Relaxed structures: Fm-3m Ir(110) on P63/mmc Ti(10-11)

6 cells of Ir(110) on 4 of Ti(10-11), with [1-10] along [2-1-1-3]; the film is strained by +2.0% and −2.5% in the plane and +0.5% along its normal. The learned potential PET-MAD placed the film on the substrate, for up to three pairs of terminations. DFT then relaxed up to 6 Å on each side of the interface, with the rest of the substrate held and the rest of the film rigid, and the same atoms of each slab alone.

The strained slab of Fm-3m Ir(110) alone (Ir54), relaxed in r2SCAN+rVV10:
54
Lattice="1.465 5.2863 0 -10.255 5.2863 0 0 0 24" pbc="T T F"
Ir -0.778 1.665 6.675
Ir -4.44 2.547 6.675
Ir -0.045 4.309 6.675
Ir -3.708 5.19 6.675
Ir -7.37 6.071 6.675
Ir -6.638 8.714 6.675
Ir -2.243 3.428 7.885
Ir -5.906 4.31 7.885
Ir -9.568 5.191 7.885
Ir -1.51 6.072 7.885
Ir -5.173 6.952 7.885
Ir -8.836 7.834 7.885
Ir -0.779 1.667 9.285
Ir -4.441 2.548 9.285
Ir -0.046 4.31 9.285
Ir -3.708 5.191 9.285
Ir -7.371 6.072 9.285
Ir -6.638 8.715 9.285
Ir -2.244 3.429 10.653
Ir -5.906 4.31 10.653
Ir -9.569 5.191 10.653
Ir -1.511 6.072 10.653
Ir -5.173 6.954 10.653
Ir -8.836 7.835 10.653
Ir -0.779 1.668 12.008
Ir -4.442 2.549 12.008
Ir -0.047 4.311 12.008
Ir -3.709 5.192 12.008
Ir -7.372 6.073 12.008
Ir -6.639 8.716 12.008
Ir -2.244 3.429 13.327
Ir -5.907 4.31 13.327
Ir -9.569 5.191 13.327
Ir -1.512 6.072 13.327
Ir -5.174 6.953 13.327
Ir -8.837 7.834 13.327
Ir -0.776 1.667 14.712
Ir -4.439 2.549 14.712
Ir -0.044 4.311 14.712
Ir -3.707 5.192 14.712
Ir -7.369 6.073 14.712
Ir -6.636 8.716 14.712
Ir -2.24 3.428 16.111
Ir -5.903 4.309 16.111
Ir -9.565 5.19 16.111
Ir -1.508 6.071 16.111
Ir -5.17 6.952 16.111
Ir -8.833 7.833 16.111
Ir -0.773 1.667 17.323
Ir -4.436 2.548 17.323
Ir -0.041 4.31 17.323
Ir -3.703 5.191 17.323
Ir -7.366 6.072 17.323
Ir -6.633 8.716 17.323
